Relaxed structures from a DFT study of Ni on Al's site in YAl3N4 (Cm)

They can include metastable forms and reference structures, such as a clean host or a free molecule. Learned potentials proposed many of the starting structures, and made any amorphous part.

A periodic cell (Al26N36NiY9, charge +4, atomic moments summing to 2.6 μB), relaxed in r2SCAN:
72
Lattice="0 -9.8123 0 9.1326 0 5.0285 -8.6343 -4.9061 5.0669" pbc="T T T"
Y -0.029 -9.843 0.071
N 0.184 -8.093 1.238
N 0.139 -4.821 1.292
N 0.367 -1.642 1.568
Al 2.172 -1.602 1.663
Al 1.939 -8.094 1.908
Al 1.851 -4.873 2.032
Al -1.347 -8.049 2.304
Al -1.364 -4.884 2.386
Al -1.271 -1.73 2.47
N -1.212 -9.764 3.195
N 4.693 -8.192 3.414
N -1.179 -6.498 3.381
N 4.721 -4.938 3.397
N -1.214 -3.289 3.535
N 4.512 -1.678 3.495
N 1.413 -7.93 3.727
N -4.677 -9.833 3.841
N -4.579 -6.526 3.94
N 1.312 -4.862 3.948
N -4.652 -3.302 3.86
Ni 0.384 -9.373 4.013
N 7.165 -6.607 3.967
N 7.164 -0.072 3.993
Al 0.412 -6.506 4.426
Al -5.506 -4.915 4.364
Al 6.308 -4.934 4.449
Al -5.463 -11.541 4.523
Al 6.288 -8.213 4.474
Al -5.416 -8.131 4.489
Al 6.213 -1.677 4.497
Al 0.156 -3.668 4.701
Y -2.641 -9.873 4.939
Y 2.769 -11.421 4.972
Y 3.195 -8.203 5.022
Y -2.654 -6.575 5.023
Y 3.263 -4.914 5.027
Y -2.828 -3.381 5.061
N 0.408 -10.256 5.613
N 3.547 -9.943 6.245
N -2.618 -11.49 6.328
N -2.575 -8.268 6.345
N 3.315 -3.174 6.279
N -5.773 -11.397 6.449
N -5.716 -8.196 6.446
N 3.356 -6.57 6.372
N -2.533 -4.995 6.438
N -5.707 -4.836 6.401
N 6.045 -8.157 6.455
N 0.11 -6.617 6.489
N 6.003 -4.896 6.461
N 6.167 -1.701 6.502
N 0.078 -3.367 6.583
N -0.194 -9.986 6.67
Al 5.253 -9.862 6.987
Al 5.044 -3.24 7.04
Al 5.066 -6.541 7.09
Al -1.042 -11.708 7.235
Al -0.957 -8.1 7.197
Al -0.872 -5.021 7.229
Al -4.064 -11.456 7.498
Al -4.025 -8.218 7.52
Al 1.892 -6.589 7.486
Al -4.013 -4.935 7.548
Al 1.93 -3.31 7.525
Al 2.698 -9.853 7.848
N 2.107 -11.487 8.474
N 2.093 -8.218 8.507
N 1.954 -4.956 8.495
N -1.457 -8.177 9.014
Y 0.528 -11.357 9.979
Y 0.52 -8.077 10.067

A periodic cell (Al26N36NiY9, charge -1, atomic moments summing to 1.8 μB), relaxed in r2SCAN:
72
Lattice="0 -9.8123 0 9.1326 0 5.0285 -8.6343 -4.9061 5.0669" pbc="T T T"
Y 0.104 -0.008 0.059
N 0.097 -8.127 1.353
N 0.138 -4.91 1.369
N 0.096 -1.696 1.353
Al 1.816 -8.173 2.065
Al 1.851 -4.909 2.091
Al 1.816 -1.643 2.064
Al -1.361 -8.166 2.465
Al -1.345 -4.911 2.479
Al -1.362 -1.655 2.465
N -1.195 -9.817 3.429
N 4.723 -4.908 3.421
N 4.767 -8.093 3.467
N -1.233 -6.542 3.476
N -1.232 -3.28 3.476
N 4.766 -1.723 3.466
N 1.287 -8.173 3.941
N 1.287 -1.641 3.94
N -4.641 -9.812 3.965
N -4.638 -6.537 3.965
N 1.29 -4.907 3.963
N -4.639 -3.279 3.967
Al 6.36 -8.185 4.449
Al 6.333 -4.907 4.447
Al 6.36 -1.629 4.447
Al -5.515 -11.454 4.479
Al 0.413 -9.814 4.454
Al -5.517 -8.173 4.478
Al 0.396 -6.546 4.478
Al -5.553 -4.908 4.453
Al 0.395 -3.27 4.479
Y -2.7 -9.815 5.025
Y 3.243 -8.193 4.997
Y 3.234 -4.91 5.035
Y 3.242 -1.623 4.997
Y -2.724 -6.507 5.108
Y -2.723 -3.304 5.107
N -2.547 -11.427 6.391
N 3.37 -9.815 6.373
N -2.547 -8.2 6.39
N 3.368 -6.557 6.37
N -6.073 -4.908 6.372
N 3.37 -3.26 6.37
N -5.819 -11.449 6.521
N 0.127 -9.813 6.5
N -5.819 -8.18 6.521
N 6.028 -8.179 6.523
N 0.128 -6.563 6.508
N -2.471 -4.906 6.453
N 6.03 -4.908 6.497
N 0.129 -3.251 6.509
N 6.027 -1.637 6.523
Al -0.844 -11.436 7.133
Al 5.063 -9.815 7.123
Al -0.845 -8.189 7.132
Al 5.066 -6.549 7.128
Al 5.066 -3.268 7.129
Al -0.796 -4.907 7.186
Al -4.025 -11.441 7.513
Al 1.896 -9.815 7.481
Al -4.026 -8.188 7.512
Al 1.882 -6.555 7.471
Ni -4.14 -4.906 7.487
Al 1.884 -3.263 7.471
N 1.984 -4.909 8.421
N 2.017 -11.45 8.472
N 2.015 -8.18 8.471
N -1.397 -11.432 9.001
N -1.398 -8.193 9.001
N -1.343 -4.907 9.061
Y 0.516 -11.428 10.081
Y 0.515 -8.203 10.081

A periodic cell (Al26N36NiY9, charge +1, atomic moments summing to 1.7 μB), relaxed in r2SCAN:
72
Lattice="0 -9.8123 0 9.1326 0 5.0285 -8.6343 -4.9061 5.0669" pbc="T T T"
Y 0.089 -9.818 0.066
N 0.138 -8.133 1.357
N 0.125 -4.911 1.357
N 0.139 -1.686 1.359
Al 1.838 -8.147 2.092
Al 1.832 -4.907 2.091
Al 1.84 -1.666 2.092
Al -1.345 -8.169 2.455
Al -1.353 -4.911 2.47
Al -1.344 -1.651 2.456
N -1.184 -9.817 3.41
N 4.766 -8.162 3.363
N 4.702 -4.906 3.435
N 4.769 -1.647 3.362
N -1.254 -6.549 3.483
N -1.252 -3.275 3.482
N -4.634 -9.813 3.946
N 1.304 -8.165 3.965
N -4.623 -6.543 3.971
N 1.269 -4.908 3.96
N -4.624 -3.275 3.972
N 1.305 -1.649 3.965
Al -5.533 -4.909 4.435
Al -5.52 -11.444 4.469
Al 0.419 -9.815 4.46
Al -5.521 -8.184 4.469
Al 6.385 -8.187 4.468
Al 0.39 -6.546 4.476
Al 6.319 -4.908 4.465
Al 0.392 -3.271 4.477
Al 6.389 -1.63 4.47
Y -2.689 -9.81 4.993
Y 3.253 -8.182 5.008
Y 3.254 -1.641 5.007
Y -2.727 -13.108 5.11
Y -2.727 -6.508 5.111
Y 3.194 -4.91 5.051
N 3.353 -9.818 6.346
N -2.568 -11.427 6.368
N -2.568 -8.191 6.366
N 3.365 -6.567 6.371
N 3.364 -3.256 6.372
N -5.817 -11.439 6.522
N 0.102 -9.813 6.5
N -5.816 -8.189 6.523
N 6.02 -8.18 6.482
N 0.097 -6.544 6.516
N -5.919 -4.906 6.483
N 6.024 -4.909 6.499
N 0.094 -3.272 6.514
N 6.02 -1.64 6.484
N -2.526 -4.904 6.583
Al -0.862 -11.434 7.129
Al 5.054 -9.816 7.107
Al -0.861 -8.19 7.13
Al 5.07 -6.545 7.123
Al 5.069 -3.274 7.124
Al -0.747 -4.91 7.234
Al -4.057 -11.401 7.464
Al 1.88 -9.815 7.472
Al -4.055 -8.223 7.464
Al 1.884 -6.566 7.481
Ni -4.036 -4.906 7.527
Al 1.883 -3.253 7.481
N 1.984 -4.91 8.44
N 2.007 -11.445 8.471
N 2.007 -8.187 8.47
N -1.431 -11.443 8.995
N -1.429 -8.184 8.996
N -1.342 -4.907 9.076
Y 0.502 -11.434 10.079
Y 0.504 -8.197 10.079

A periodic cell (Al26N36NiY9, charge +1, atomic moments summing to 3.5 μB), relaxed in r2SCAN:
72
Lattice="0 -9.8123 0 9.1326 0 5.0285 -8.6343 -4.9061 5.0669" pbc="T T T"
N 0.129 -4.906 1.349
N 0.133 -8.149 1.354
N 0.133 -1.669 1.356
Al 1.839 -8.163 2.089
Al 1.832 -4.906 2.094
Al 1.84 -1.652 2.089
Al -1.345 -8.171 2.456
Al -1.345 -4.909 2.465
Al -1.346 -1.644 2.457
N -1.185 -9.814 3.42
N 4.769 -8.149 3.378
N 4.701 -4.91 3.436
N 4.763 -1.675 3.389
N -1.23 -6.548 3.46
N -1.231 -3.27 3.46
N -4.619 -9.813 3.967
N 1.325 -8.17 3.969
N -4.633 -6.542 3.963
N 1.273 -4.907 3.96
N -4.633 -3.274 3.963
N 1.318 -1.644 3.966
Al -5.515 -11.447 4.473
Al 0.427 -9.812 4.463
Al -5.514 -8.182 4.474
Al 6.388 -8.186 4.487
Al 0.399 -6.549 4.477
Al -5.53 -4.909 4.454
Al 6.319 -4.909 4.465
Al 0.397 -3.268 4.479
Al 6.379 -1.63 4.481
Y -2.673 -9.819 5.026
Y 3.285 -8.184 5.016
Y 3.196 -4.907 5.045
Y 3.272 -1.628 5.016
Y -8.615 -11.44 5.058
Y -2.72 -6.533 5.079
Y -8.553 -4.908 5.107
Y -2.721 -3.289 5.077
N -2.572 -11.446 6.397
N 3.341 -9.81 6.375
N -2.572 -8.193 6.39
N 3.354 -6.564 6.371
N 3.356 -3.252 6.369
N -5.826 -11.442 6.522
N 0.091 -9.815 6.505
N -5.825 -8.186 6.522
N 6.009 -8.181 6.49
N 0.101 -6.551 6.516
N -5.918 -4.905 6.468
N -2.519 -4.909 6.459
N 6.016 -4.907 6.499
N 0.103 -3.265 6.516
N 6.011 -1.634 6.492
Al -0.861 -11.449 7.141
Al 5.059 -9.815 7.133
Al -0.864 -8.181 7.137
Al 5.061 -6.54 7.128
Al 5.06 -3.274 7.126
Al -0.793 -4.907 7.185
Al -4.069 -11.403 7.471
Al 1.855 -9.815 7.479
Al -4.065 -8.223 7.472
Al 1.871 -6.557 7.478
Ni -4.051 -4.91 7.516
Al 1.875 -3.259 7.48
N 1.996 -4.909 8.44
N 2.01 -11.442 8.467
N 2.01 -8.188 8.467
N -1.422 -11.447 9.014
N -1.424 -8.181 9.01
N -1.364 -4.907 9.053
Y 0.514 -8.186 10.085

A periodic cell (Al26N36NiY9, charge -3), relaxed in r2SCAN:
72
Lattice="0 -9.8123 0 9.1326 0 5.0285 -8.6343 -4.9061 5.0669" pbc="T T T"
N 0.085 -8.11 1.372
N 0.129 -4.909 1.4
N 0.087 -1.709 1.376
Al 1.844 -8.214 2.048
Al 1.85 -4.908 2.099
Al 1.848 -1.601 2.052
Al -1.361 -8.152 2.485
Al -1.359 -4.908 2.506
Al -1.361 -1.661 2.487
Ni 4.675 -9.82 3.155
N -1.185 -9.812 3.431
N 4.753 -4.911 3.403
N 4.812 -7.933 3.488
N -1.257 -6.533 3.514
N -1.259 -3.284 3.514
N 4.806 -1.893 3.494
N 1.275 -8.172 3.932
N 1.273 -1.64 3.934
N -4.638 -9.811 3.975
N -4.646 -6.53 3.951
N 1.302 -4.906 3.976
N -4.647 -3.28 3.954
Al -5.588 -4.905 4.416
Al 6.363 -4.906 4.429
Al -5.514 -11.455 4.47
Al 0.416 -9.812 4.451
Al -5.514 -8.169 4.469
Al 6.364 -8.2 4.458
Al 0.395 -6.55 4.487
Al 0.393 -3.264 4.487
Al 6.362 -1.611 4.458
Y 3.264 -8.247 4.949
Y 3.26 -11.375 4.954
Y -2.691 -9.813 5
Y 3.268 -4.905 5.025
Y -8.604 -11.429 5.077
Y -8.605 -8.2 5.077
Y -8.468 -4.911 5.148
Y -2.764 -13.145 5.187
Y -2.764 -6.484 5.187
N -6.221 -4.906 6.214
N 3.381 -6.566 6.341
N 3.382 -3.246 6.346
N -2.521 -11.403 6.371
N 3.347 -9.809 6.434
N -2.523 -8.224 6.373
N -5.821 -11.442 6.502
N 0.137 -9.811 6.505
N -5.819 -8.187 6.502
N 6.042 -8.178 6.546
N 0.148 -6.579 6.5
N -2.438 -4.909 6.504
N 6.031 -4.906 6.493
N 0.148 -3.233 6.501
N 6.041 -1.633 6.546
Al -0.832 -11.437 7.132
Al 5.053 -9.811 7.108
Al -0.833 -8.186 7.134
Al 5.059 -6.559 7.121
Al 5.06 -3.252 7.123
Al -0.769 -4.906 7.194
Al 1.897 -6.56 7.437
Al 1.897 -3.252 7.44
Al -4.011 -11.402 7.489
Al 1.885 -9.81 7.499
Al -4.014 -8.231 7.488
N 1.97 -4.906 8.351
N 2.01 -11.456 8.483
N 2.009 -8.165 8.484
N -1.35 -11.422 9.002
N -1.352 -8.199 9.004
N -1.276 -4.904 9.069

A periodic cell (Al26N36NiY9, charge -2, atomic moments summing to 1 μB), relaxed in r2SCAN:
72
Lattice="0 -9.8123 0 9.1326 0 5.0285 -8.6343 -4.9061 5.0669" pbc="T T T"
N 0.067 -8.104 1.36
N 0.137 -4.909 1.399
N 0.069 -1.713 1.363
Al 1.816 -8.201 2.035
Al 1.819 -1.611 2.037
Al 1.854 -4.907 2.106
Al -1.369 -8.155 2.483
Al -1.352 -4.908 2.501
Al -1.368 -1.659 2.485
Ni 4.847 -9.827 2.916
N -1.196 -9.812 3.435
N 4.739 -4.909 3.419
N 4.809 -7.983 3.522
N -1.256 -6.536 3.509
N -1.257 -3.28 3.51
N 4.803 -1.842 3.533
N 1.281 -8.175 3.924
N 1.279 -1.636 3.925
N -4.632 -9.811 3.975
N -4.649 -6.529 3.955
N 1.297 -4.906 3.978
N -4.649 -3.28 3.956
Al 0.412 -9.811 4.449
Al -5.591 -4.905 4.428
Al 6.353 -4.906 4.445
Al -5.512 -11.453 4.475
Al -5.511 -8.17 4.475
Al 6.394 -8.168 4.488
Al 0.393 -6.55 4.484
Al 0.391 -3.264 4.485
Al 6.393 -1.643 4.492
Y -2.692 -9.812 5.03
Y 3.245 -8.215 4.967
Y 3.253 -4.907 5.035
Y 3.238 -1.601 4.974
Y -8.597 -11.42 5.068
Y -8.596 -8.208 5.069
Y -8.482 -4.91 5.149
Y -2.759 -13.142 5.161
Y -2.757 -6.485 5.16
N -6.231 -4.905 6.232
N 3.374 -6.571 6.347
N -2.535 -11.424 6.387
N 3.372 -9.811 6.393
N -2.537 -8.201 6.39
N 3.375 -3.246 6.352
N -5.816 -11.448 6.515
N 0.131 -9.811 6.5
N -5.814 -8.178 6.517
N 6.033 -8.177 6.538
N 0.145 -6.576 6.504
N -2.435 -4.907 6.492
N 6.027 -4.906 6.499
N 0.146 -3.236 6.506
N 6.034 -1.634 6.539
Al -0.834 -11.44 7.133
Al 5.062 -9.812 7.125
Al -0.836 -8.183 7.136
Al 5.058 -6.554 7.126
Al 5.058 -3.258 7.127
Al -0.756 -4.906 7.197
Al 1.891 -6.564 7.448
Al -4.017 -11.42 7.51
Al 1.9 -9.811 7.477
Al -4.021 -8.21 7.51
Al 1.891 -3.249 7.451
N 1.963 -4.907 8.359
N 2.021 -11.445 8.473
N 2.021 -8.178 8.473
N -1.356 -11.416 9.007
N -1.356 -8.205 9.011
N -1.305 -4.905 9.081

A periodic cell (Al26N36NiY9, atomic moments summing to 2.6 μB), relaxed in r2SCAN:
72
Lattice="0 -9.8123 0 9.1326 0 5.0285 -8.6343 -4.9061 5.0669" pbc="T T T"
Y 0.064 -0.005 0.04
N 0.132 -8.148 1.35
N 0.14 -4.909 1.356
N 0.131 -1.672 1.351
Al 1.844 -8.17 2.077
Al 1.848 -4.908 2.089
Al 1.843 -1.645 2.077
Al -1.344 -8.171 2.456
Al -1.342 -4.909 2.465
Al -1.345 -1.647 2.457
N -1.202 -9.815 3.425
N 4.748 -8.125 3.439
N 4.714 -4.908 3.427
N 4.748 -1.691 3.439
N -1.232 -6.544 3.464
N -1.233 -3.275 3.464
N -4.635 -9.813 3.961
N 1.291 -8.174 3.95
N -4.636 -6.541 3.963
N 1.283 -4.907 3.959
N -4.638 -3.275 3.963
N 1.29 -1.641 3.95
Al -5.521 -11.448 4.474
Al 0.406 -9.814 4.456
Al -5.52 -8.18 4.474
Al 6.359 -8.178 4.467
Al 0.397 -6.545 4.472
Al -5.537 -4.909 4.462
Al 6.326 -4.908 4.455
Al 0.395 -3.271 4.473
Al 6.36 -1.636 4.467
Y -2.698 -9.813 5.029
Y 3.228 -8.179 5.019
Y 3.214 -4.912 5.038
Y 3.227 -1.639 5.019
Y -2.727 -6.523 5.079
Y -2.728 -3.29 5.078
N -2.559 -11.44 6.382
N 3.36 -9.816 6.37
N -2.56 -8.186 6.382
N 3.363 -6.554 6.374
N 3.363 -3.266 6.373
N -5.814 -11.446 6.521
N 0.11 -9.813 6.501
N -5.815 -8.182 6.522
N 6.027 -8.179 6.502
N 0.112 -6.55 6.512
N -5.923 -4.908 6.458
N -2.505 -4.907 6.454
N 6.026 -4.908 6.496
N 0.113 -3.265 6.512
N 6.026 -1.638 6.502
Al -0.856 -11.443 7.13
Al 5.059 -9.815 7.119
Al -0.856 -8.184 7.131
Al 5.066 -6.545 7.123
Al 5.064 -3.271 7.124
Al -0.79 -4.907 7.185
Al -4.042 -11.428 7.493
Al 1.881 -9.815 7.483
Al -4.043 -8.2 7.492
Al 1.882 -6.553 7.483
Ni -4.014 -4.908 7.534
Al 1.883 -3.264 7.484
N 1.99 -4.909 8.449
N 2.006 -11.447 8.474
N 2.006 -8.182 8.473
N -1.414 -11.441 9.001
N -1.415 -8.186 9.002
N -1.375 -4.907 9.047
Y 0.509 -11.438 10.087
Y 0.51 -8.192 10.086

A periodic cell (Al26N36NiY9, charge -1, atomic moments summing to 1.8 μB), relaxed in r2SCAN:
72
Lattice="0 -9.8123 0 9.1326 0 5.0285 -8.6343 -4.9061 5.0669" pbc="T T T"
N 0.141 -8.198 1.315
N 0.16 -4.906 1.329
N 0.141 -1.616 1.316
Al 1.849 -8.195 2.064
Al 1.862 -4.906 2.076
Al 1.849 -1.617 2.066
Al -1.332 -8.178 2.446
Al -1.321 -4.907 2.443
Al -1.332 -1.637 2.446
N -1.215 -9.814 3.437
N -1.187 -6.538 3.417
N 4.714 -4.908 3.424
N -1.189 -3.277 3.418
N 4.671 -8.155 3.458
N 4.672 -1.661 3.46
N 1.285 -8.193 3.909
N 1.316 -4.905 3.938
N 1.283 -1.619 3.912
N -4.628 -9.812 3.976
N -4.606 -6.539 3.993
N -4.603 -3.272 3.992
N 7.081 -9.808 4.083
Al 0.398 -9.811 4.448
Al 6.33 -4.905 4.447
Al -5.503 -11.456 4.486
Al -5.503 -8.17 4.486
Al 6.287 -8.167 4.486
Al 0.418 -6.551 4.454
Al -5.508 -4.906 4.494
Al 0.417 -3.263 4.456
Al 6.287 -1.642 4.487
Y 3.233 -4.908 5.049
Y 3.172 -11.459 5.058
Y -2.701 -9.815 5.061
Y 3.173 -8.169 5.057
Y -2.649 -6.523 5.076
Y -2.647 -3.296 5.081
N -2.562 -11.449 6.414
N 3.364 -9.814 6.391
N -2.561 -8.18 6.413
N 0.194 -6.659 6.414
N 3.384 -6.536 6.401
N -2.644 -4.912 6.422
N 3.384 -3.28 6.402
N 0.188 -3.16 6.42
N -5.817 -11.45 6.515
N 0.115 -9.814 6.512
N -5.817 -8.173 6.516
N 6.02 -8.163 6.538
N -5.823 -4.906 6.526
N 6.042 -4.907 6.501
N 6.021 -1.648 6.537
Al -0.837 -11.456 7.125
Al 5.068 -9.812 7.133
Al -0.836 -8.171 7.123
Al 5.078 -6.54 7.152
Ni -0.817 -4.917 7.18
Al 5.079 -3.273 7.151
Al -4.053 -11.453 7.512
Al 1.884 -9.815 7.505
Al -4.051 -8.175 7.512
Al 1.869 -6.549 7.472
Al -4.067 -4.908 7.546
Al 1.868 -3.27 7.473
N 2.018 -11.453 8.484
N 2.018 -8.178 8.483
N 2.008 -4.909 8.468
N -1.422 -11.451 9.009
N -1.422 -8.17 9.007
Y 0.445 -4.908 10.027
Y 0.514 -11.454 10.082
Y 0.513 -8.17 10.081

A periodic cell (Al26N36NiY9, charge +1, atomic moments summing to 1.8 μB), relaxed in r2SCAN:
72
Lattice="0 -9.8123 0 9.1326 0 5.0285 -8.6343 -4.9061 5.0669" pbc="T T T"
N 0.118 -8.261 1.232
N 0.117 -1.556 1.231
N 0.124 -4.907 1.382
Al 1.833 -8.204 2.013
Al 1.833 -1.608 2.012
Al 1.848 -4.906 2.082
Al -1.326 -8.183 2.434
Al -1.325 -1.63 2.434
Al -1.37 -4.908 2.466
Al 4.462 -9.814 2.668
N -1.232 -9.813 3.407
N 4.724 -4.907 3.39
N 4.576 -8.094 3.457
N -1.281 -6.558 3.486
N -1.284 -3.259 3.486
N 4.574 -1.721 3.461
N 6.759 -9.814 3.734
N 1.253 -8.192 3.846
N 1.249 -1.619 3.844
N -4.61 -9.812 3.936
N 1.322 -4.905 3.947
N -4.508 -6.522 4.055
N -4.513 -3.289 4.055
Al 0.383 -9.812 4.394
Al 0.408 -6.559 4.401
Al 6.341 -4.908 4.431
Al 0.405 -3.255 4.399
Al -5.467 -11.459 4.485
Al -5.465 -8.165 4.485
Al 6.184 -8.057 4.467
Al -5.495 -4.908 4.514
Al 6.184 -1.758 4.468
Y -2.697 -9.811 5.015
Y 3.082 -11.498 5.092
Y -8.597 -11.436 5.064
Y -8.597 -8.192 5.062
Y 3.088 -8.127 5.091
Y 3.27 -4.909 5.066
Y -2.598 -6.393 5.287
Y -2.606 -3.418 5.285
N 3.369 -9.813 6.347
N 0.259 -12.929 6.391
N -2.563 -11.486 6.376
N -2.564 -8.139 6.378
N 0.256 -6.695 6.392
N 3.43 -6.518 6.446
N 3.429 -3.297 6.446
N -5.845 -11.442 6.484
N 0.126 -9.812 6.491
N -5.844 -8.183 6.484
N 6.05 -8.18 6.461
N -5.722 -4.906 6.537
N 6.057 -4.907 6.481
N 6.05 -1.636 6.463
Ni -0.468 -4.902 6.676
Al -0.815 -11.427 7.109
Al 5.075 -9.813 7.089
Al -0.815 -8.197 7.111
Al 5.134 -6.533 7.183
Al 5.132 -3.279 7.183
N -2.17 -4.914 7.354
Al -4.109 -11.424 7.47
Al 1.922 -9.812 7.511
Al -4.108 -8.201 7.47
Al 1.931 -6.548 7.518
Al 1.933 -3.266 7.521
N 2.046 -11.446 8.488
N 2.048 -8.178 8.488
N 1.993 -4.909 8.543
N -1.406 -11.459 8.977
N -1.407 -8.169 8.979
Y 0.233 -4.907 9.881

A periodic cell (Al26N36NiY9, charge +1, atomic moments summing to 3.5 μB), relaxed in r2SCAN:
72
Lattice="0 -9.8123 0 9.1326 0 5.0285 -8.6343 -4.9061 5.0669" pbc="T T T"
N 0.148 -8.2 1.32
N 0.142 -1.619 1.318
N 0.151 -4.909 1.358
Al 1.849 -8.187 2.073
Al 1.861 -4.908 2.09
Al 1.844 -1.633 2.072
Al -1.328 -8.185 2.442
Al -1.343 -4.912 2.446
Al -1.33 -1.632 2.444
N -1.205 -9.814 3.431
N 4.724 -8.177 3.408
N -1.205 -6.553 3.432
N 4.715 -4.91 3.415
N -1.217 -3.274 3.433
N 4.695 -1.648 3.44
N 1.304 -8.182 3.943
N 1.283 -1.633 3.936
N -4.626 -9.813 3.966
N 7.132 -9.815 3.961
N -4.603 -6.542 3.985
N 1.304 -4.909 3.96
N -4.608 -3.276 3.986
Al 0.419 -6.549 4.447
Al 0.412 -3.273 4.436
Al -5.508 -11.449 4.481
Al 0.407 -9.811 4.46
Al -5.507 -8.176 4.485
Al 6.311 -8.138 4.482
Al -5.513 -4.91 4.489
Al 6.326 -4.907 4.459
Al 6.296 -1.682 4.479
Y -2.698 -9.799 5.043
Y 3.23 -8.175 5.042
Y -8.606 -11.444 5.071
Y -8.61 -8.184 5.068
Y -2.669 -6.512 5.069
Y 3.236 -4.912 5.052
Y -2.677 -3.271 5.072
Y 3.192 -1.65 5.054
N -2.564 -11.435 6.399
N 3.36 -9.809 6.375
N -2.573 -8.163 6.394
N 3.369 -6.549 6.396
N 3.373 -3.28 6.398
N -5.821 -11.453 6.521
N 0.107 -9.809 6.511
N -5.824 -8.177 6.521
N 6.028 -8.178 6.496
N 0.127 -6.597 6.487
N -5.804 -4.911 6.528
N -2.57 -4.894 6.481
N 6.032 -4.911 6.494
N 0.136 -3.218 6.487
N 6.031 -1.638 6.501
Al 5.063 -9.815 7.124
Al -0.866 -8.189 7.145
Al 5.078 -6.542 7.14
Ni -0.842 -4.888 7.14
Al 5.078 -3.277 7.14
Al -0.858 -11.422 7.15
Al -4.062 -11.437 7.488
Al 1.887 -9.811 7.495
Al -4.064 -8.181 7.497
Al 1.887 -6.546 7.5
Al -4.106 -4.926 7.544
Al 1.895 -3.269 7.504
N 2.012 -11.448 8.48
N 2.013 -8.178 8.481
N 2.009 -4.909 8.485
N -1.414 -11.445 9.016
N -1.419 -8.182 9.013
Y 0.472 -4.91 10.05

A periodic cell (Al26N36NiY9, charge +3), relaxed in r2SCAN:
72
Lattice="0 -9.8123 0 9.1326 0 5.0285 -8.6343 -4.9061 5.0669" pbc="T T T"
N 0.109 -8.162 1.306
N 0.113 -1.64 1.305
N 0.102 -4.952 1.354
Al 1.787 -8.134 2.075
Al 1.804 -4.925 2.087
Al 1.792 -1.697 2.058
Al -1.369 -8.194 2.425
Al -1.389 -4.982 2.438
Al -1.395 -1.608 2.384
Al 4.203 -9.83 2.658
N 4.725 -8.206 3.294
N -1.211 -9.827 3.392
N -1.419 -3.281 3.357
N 4.642 -1.618 3.406
N -1.299 -6.605 3.538
N 4.636 -4.903 3.456
N 1.32 -8.202 3.937
N 7.155 -3.312 3.947
N 1.228 -1.673 3.906
N -4.621 -9.803 3.952
N 1.189 -4.911 3.953
N -4.755 -3.296 3.971
N 7.114 -0.071 4.021
N -4.456 -6.579 4.097
Al 0.283 -3.269 4.168
Al 0.387 -9.829 4.424
Al 6.303 -8.205 4.43
Al -5.492 -8.183 4.521
Al 0.393 -6.61 4.454
Al 6.261 -4.937 4.472
Al 6.259 -1.691 4.485
Al -5.508 -11.332 4.602
Al -5.473 -5.063 4.59
Y -2.701 -9.621 4.965
Y 9.11 -3.303 5.02
Y -2.814 -13.013 5.077
Y 3.261 -8.165 5.062
Y 3.124 -4.94 5.087
Y 3.12 -1.712 5.08
Y -2.559 -6.279 5.308
N -0.366 -12.955 6.128
N -2.696 -11.316 6.295
N 3.329 -9.841 6.346
N -1.041 -4.203 6.3
N -2.578 -8.04 6.42
N 3.412 -6.565 6.447
N 3.521 -3.323 6.379
N -5.854 -11.436 6.548
N 0.078 -9.844 6.515
N -5.851 -8.204 6.531
N 6.001 -8.204 6.459
N 0.235 -6.758 6.5
N 6.062 -4.982 6.482
N -5.859 -4.933 6.53
N 6.013 -1.642 6.465
Al -1.035 -11.271 7.119
Al 5.038 -9.839 7.096
Al 5.237 -3.319 7.067
Al -0.866 -8.235 7.165
Al 5.116 -6.57 7.182
Ni -0.779 -5.409 7.42
Al -4.126 -11.387 7.48
Al 1.898 -9.833 7.518
Al -4.11 -8.19 7.5
Al 1.933 -6.607 7.54
Al 2.673 -3.311 7.955
N 2.082 -11.457 8.527
N 2.036 -8.216 8.525
N 2.121 -4.989 8.551
N -1.493 -11.476 8.94
Y 0.465 -11.448 10.025
Y 0.497 -4.908 10.04

A periodic cell (Al26N36NiY9, charge -3), relaxed in r2SCAN:
72
Lattice="0 -9.8123 0 9.1326 0 5.0285 -8.6343 -4.9061 5.0669" pbc="T T T"
N 0.126 -8.192 1.265
N 0.151 -4.848 1.282
N 0.123 -1.568 1.26
Al 1.831 -8.199 2.02
Al 1.845 -4.872 2.045
Al 1.827 -1.584 2.011
Al -1.346 -8.155 2.394
Al -1.325 -4.871 2.408
Al -1.324 -1.599 2.42
N -1.195 -6.502 3.347
N -1.223 -9.769 3.422
N -1.189 -3.244 3.402
N 4.632 -8.171 3.46
N 4.652 -4.959 3.454
N 4.614 -1.702 3.485
N 1.273 -11.37 3.835
N 1.292 -8.173 3.858
N 1.31 -4.865 3.898
N -4.513 -13.053 4.038
N -4.63 -9.795 3.973
N -4.552 -6.533 4.022
N 7.116 -3.372 3.989
N 6.994 -9.833 4.15
Al 0.39 -9.769 4.426
Al 0.413 -6.534 4.369
Al 0.433 -3.197 4.423
Al -5.48 -11.45 4.489
Al 6.264 -8.187 4.47
Al -5.496 -8.142 4.481
Al 6.281 -4.972 4.477
Al -5.447 -4.881 4.508
Al 6.264 -1.686 4.469
Y -2.707 -9.86 5.049
Y 3.103 -11.447 5.069
Y 3.143 -8.124 5.074
Y -2.564 -6.578 5.127
Y 3.185 -4.884 5.095
Y -2.55 -3.369 5.179
N 0.343 -12.767 6.325
N 0.177 -6.763 6.254
N -2.562 -11.473 6.437
N 3.358 -9.791 6.378
N -2.627 -8.264 6.425
N 3.334 -6.511 6.44
N 3.44 -3.239 6.411
N -5.831 -11.437 6.499
N 0.1 -9.773 6.527
N -5.829 -8.16 6.505
N 5.986 -8.147 6.532
N -2.635 -5.003 6.475
N -5.819 -4.894 6.515
N 6.019 -4.913 6.516
N 6.024 -1.638 6.567
Al -0.801 -11.445 7.103
Al 5.063 -9.805 7.127
Al -0.896 -8.145 7.157
Al 5.045 -6.529 7.179
Al 5.11 -3.251 7.183
Al 1.887 -3.215 7.448
Al -4.076 -11.476 7.512
Al 1.88 -9.782 7.503
Al -4.092 -8.207 7.529
Al 1.722 -6.48 7.487
Ni -0.873 -5.665 7.528
Al -4.075 -4.941 7.552
N 2.045 -11.416 8.496
N 2.031 -8.156 8.478
N 2.129 -4.823 8.456
N -1.429 -11.48 9.007
Y 0.438 -4.897 9.879
Y 0.458 -8.108 10.006
Y 0.515 -11.426 10.07
